Computed properties of AgAu2I3F18 (Immm)

This crystal was built from AgIF6 (Fm-3m; itself a constructed crystal) by replacing 66.7% of the Ag by Au in an ordered pattern.

How was it computed?
The geometry is from r2SCAN (VASP, 520 eV cutoff) under symmetry constraints. Values from the hybrid HSE06 (VASP) and PBEsol (VASP) follow a separate relaxation.

Computing times, on virtual CPUs of a shared Intel Xeon server
Method | k-points | One run
r2SCAN (VASP) | 3×3×3 | not given
r2SCAN (GPAW) | 3×3×3 | 47 min on 8 CPUs
PBEsol (VASP) | 3×3×3 | not given
HSE06 (VASP) | 2×2×2 | not given
DD-r2SCANH (VASP) | 2×2×2 | not given
One run is the wall time to compute the 24-atom cell from scratch, at fixed geometry with those k-points, plus any analysis of its bands, orbitals and charges, which differs between methods. One run of DD-r2SCANH (VASP) leaves out the run for its permittivity. Semilocal runs correct the energies, forces and stresses of HSE06 (VASP) for a coarse k-mesh, and a single run's time leaves them out.

A machine-learned potential finds that this structure, once disturbed, distorts and gains at least 37 meV per atom. Spin-orbit coupling is left out of the properties listed below, though the crystal holds I. The formation energy's elemental references include the I2 molecule. The HSE06 k-mesh is coarse, which can put its gap about 0.1 eV off.

Where are the atoms?
data_AgAu2I3F18
_symmetry_space_group_name_H-M 'Immm'
_symmetry_Int_Tables_number 71
_cell_length_a 6.217
_cell_length_b 8.79
_cell_length_c 18.82
_cell_angle_alpha 90
_cell_angle_beta 90
_cell_angle_gamma 90
loop_
_atom_site_label
_atom_site_fract_x
_atom_site_fract_y
_atom_site_fract_z
F1 0.273 0 0.4108
F2 0.2723 0 0.2606
F3 0.2724 0 0.0754
F4 0 0.2715 0.1646
F5 0.5 0.2272 0
Au1 0 0 0.1676
Ag1 0 0 0.5
I1 0 0.5 0.1644
I2 0.5 0 0

What does the calculation predict?
Method | Band gap (eV) | Formation energy (eV/atom) | Volume per atom (Å³) | Harmonic-mean hole mass (m_e)
r2SCAN | 1.08 | −1.359 | 21.42 | 0.59
HSE06 | 2.41 | −1.284 | 22.37 | n/a
PBEsol | 0.65 | −1.327 | 21.01 | 0.52

In r2SCAN the gap is indirect; the valence edge is mainly Au d and F p; the conduction edge is mainly Au s and I p. The machine-learned potential SevenNet-0 has no result, as it relaxes the crystal to another structure.